Relaxed point defects in NbTa3Si2 (Cmmm)

Each is one defect in a periodic cell, named by the atoms that it adds and removes. Nearby atoms may have rearranged, and its site needn't be the most stable one. Unless it was free, the lattice is the bulk crystal's, which may come from another functional.

One Ta vacancy (Nb8Si16Ta23), relaxed in r2SCAN:
47
Lattice="5.0592 8.7314 0 5.0592 -8.7314 0 -5.0592 0 -8.736" pbc="T T T"
Ta -2.53 0 -7.267
Ta 2.53 0 -7.267
Ta 0 4.366 -7.267
Si 1.237 -6.478 -6.6
Si -1.237 -2.254 -6.6
Si 1.237 -2.254 -6.6
Si 3.823 2.254 -6.6
Si 3.795 -2.174 -6.541
Si -1.264 2.174 -6.541
Si 1.264 2.174 -6.541
Si 1.264 6.557 -6.541
Ta 2.496 -4.366 -5.796
Ta 0 -0.05 -5.784
Ta 5.059 0.05 -5.784
Ta 2.563 4.366 -5.796
Ta 2.522 -7.318 -4.38
Ta 0 -2.94 -4.364
Ta 5.059 -2.94 -4.36
Ta 2.522 -1.413 -4.38
Ta 2.537 1.413 -4.38
Ta 0 2.94 -4.36
Ta 5.059 2.94 -4.364
Ta 2.537 7.318 -4.38
Ta 2.578 -4.366 -2.963
Ta 0 0.01 -2.962
Ta 5.059 -0.01 -2.962
Ta 2.481 4.366 -2.963
Si 3.799 -6.545 -2.17
Si 1.267 -2.191 -2.197
Si 3.799 -2.186 -2.17
Si 6.319 -2.186 -2.17
Si 1.26 2.186 -2.17
Si 3.792 2.191 -2.197
Si 6.326 2.191 -2.197
Si 3.792 6.54 -2.197
Ta 2.53 0 -1.429
Ta 7.589 0 -1.429
Ta 5.059 4.366 -1.436
Ta 5.059 -4.366 -1.305
Nb 5.059 -7.383 -0.019
Nb 2.515 -2.948 -0.004
Nb 7.604 -2.948 -0.004
Nb 5.059 -1.349 -0.019
Nb 5.059 1.44 -0.009
Nb 2.544 2.948 -0.004
Nb 7.574 2.948 -0.004
Nb 5.059 7.291 -0.009

One Nb vacancy (Nb7Si16Ta24), relaxed in r2SCAN:
47
Lattice="5.0592 8.7314 0 5.0592 -8.7314 0 -5.0592 0 -8.736" pbc="T T T"
Ta 0 -4.368 -7.294
Ta -2.513 -0.007 -7.307
Ta 2.513 -0.007 -7.307
Ta 0 4.371 -7.302
Si 1.234 -6.602 -6.615
Si -1.266 -2.198 -6.557
Si 1.266 -2.198 -6.557
Si 3.798 -2.172 -6.562
Si 3.825 2.13 -6.615
Si 1.261 6.56 -6.562
Si -1.266 2.193 -6.548
Si 1.266 2.193 -6.548
Ta 2.521 -4.381 -5.773
Ta 0 -0.004 -5.797
Ta 2.538 4.35 -5.773
Ta 5.059 -0.025 -5.719
Ta 2.53 -7.28 -4.368
Ta 0 -2.952 -4.353
Ta 5.059 -2.952 -4.383
Ta 2.53 -1.418 -4.368
Ta 2.53 1.451 -4.368
Ta 5.059 2.937 -4.412
Ta 2.53 7.314 -4.368
Ta 0 2.937 -4.324
Ta 2.538 -4.381 -2.963
Ta 0 -0.025 -3.017
Ta 2.521 4.35 -2.963
Ta 5.059 -0.004 -2.939
Si 1.261 -2.172 -2.174
Si 3.793 -2.198 -2.179
Si 6.325 -2.198 -2.179
Si 3.793 2.193 -2.188
Si 6.326 2.193 -2.188
Si 3.798 6.56 -2.174
Si 3.825 -6.602 -2.121
Si 1.234 2.13 -2.121
Ta 5.059 -4.368 -1.443
Ta 2.546 -0.007 -1.429
Ta 7.573 -0.007 -1.429
Ta 5.059 4.371 -1.434
Nb 2.483 -2.959 0
Nb 7.635 -2.959 0
Nb 5.059 -1.429 0
Nb 5.059 1.451 0
Nb 2.478 2.912 0
Nb 7.64 2.912 0
Nb 5.059 7.483 0

One Si vacancy (Nb8Si15Ta24), relaxed in r2SCAN:
47
Lattice="5.0592 8.7314 0 5.0592 -8.7314 0 -5.0592 0 -8.736" pbc="T T T"
Nb 0.048 -7.295 -8.675
Nb -2.578 2.929 -8.675
Ta 0.028 -4.413 -7.285
Ta -2.558 0.048 -7.285
Ta 2.527 -0.004 -7.299
Ta 0.003 4.37 -7.299
Si -1.265 -2.183 -6.568
Si 1.265 -2.2 -6.554
Si -1.295 2.185 -6.553
Si 1.265 2.183 -6.553
Si 3.825 2.181 -6.553
Si 1.265 6.565 -6.554
Si 3.794 -2.183 -6.54
Ta 2.497 -4.412 -5.793
Ta 0.005 -0.005 -5.787
Ta 5.092 0.046 -5.793
Ta 2.524 4.371 -5.787
Ta 2.491 -7.295 -4.432
Ta -0.003 -2.953 -4.367
Ta 5.062 -2.952 -4.366
Ta 2.527 -1.414 -4.366
Ta 2.527 1.428 -4.363
Ta 0.002 2.938 -4.363
Ta 5.098 2.929 -4.432
Ta 2.532 7.318 -4.367
Ta 2.533 -4.365 -2.965
Ta 0.004 -0.004 -2.964
Ta 5.056 -0.001 -2.965
Ta 2.526 4.37 -2.964
Si 3.794 -6.568 -2.185
Si 1.266 -2.183 -2.186
Si 3.794 -2.183 -2.187
Si 6.323 -2.183 -2.186
Si 1.265 2.183 -2.165
Si 3.795 2.202 -2.185
Si 6.324 2.183 -2.206
Si 3.794 6.549 -2.186
Ta 5.055 -4.362 -1.425
Ta 2.534 -0.004 -1.425
Ta 7.585 -0.006 -1.427
Ta 5.063 4.372 -1.427
Nb 7.592 -2.955 -0.006
Nb 2.526 -2.95 -0.007
Nb 5.063 -1.416 -0.007
Nb 5.061 1.43 -0.007
Nb 7.587 2.936 -0.007
Nb 5.057 7.321 -0.006
